Relaxed crystal structures

Ba7Rh13 (P-3m1), relaxed in r2SCAN:
{"group": "P-3m1", "cell": {"a": 5.521, "c": 16.156}, "sites": [["Ba", "1a", 0, 0, 0], ["Ba", "2c", 0, 0, 0.6028], ["Ba", "2d", "1/3", "2/3", 0.3247], ["Ba", "2d", "1/3", "2/3", 0.1126], ["Rh", "3f", 0.5, 0, 0.5], ["Rh", "2d", "1/3", "2/3", 0.6423], ["Rh", "2d", "1/3", "2/3", 0.9165], ["Rh", "6i", 0.1654, 0.8346, 0.7854]]}

Ba3PdPt5 (P-3m1), relaxed in r2SCAN:
{"group": "P-3m1", "cell": {"a": 5.625, "c": 13.986}, "sites": [["Ba", "2c", 0, 0, 0.6244], ["Ba", "2d", "1/3", "2/3", 0.2906], ["Ba", "2d", "1/3", "2/3", 0.0421], ["Pt", "3f", 0.5, 0, 0.5], ["Pd", "2d", "1/3", "2/3", 0.6674], ["Pt", "1a", 0, 0, 0], ["Pt", "6i", 0.1668, 0.8332, 0.8341]]}

Ba3Rh5Ir (P-3m1), relaxed in r2SCAN:
{"group": "P-3m1", "cell": {"a": 5.614, "c": 13.378}, "sites": [["Ba", "2c", 0, 0, 0.6246], ["Ba", "2d", "1/3", "2/3", 0.2927], ["Ba", "2d", "1/3", "2/3", 0.0404], ["Rh", "3f", 0.5, 0, 0.5], ["Ir", "2d", "1/3", "2/3", 0.6668], ["Rh", "1a", 0, 0, 0], ["Rh", "6i", 0.1655, 0.8345, 0.8304]]}
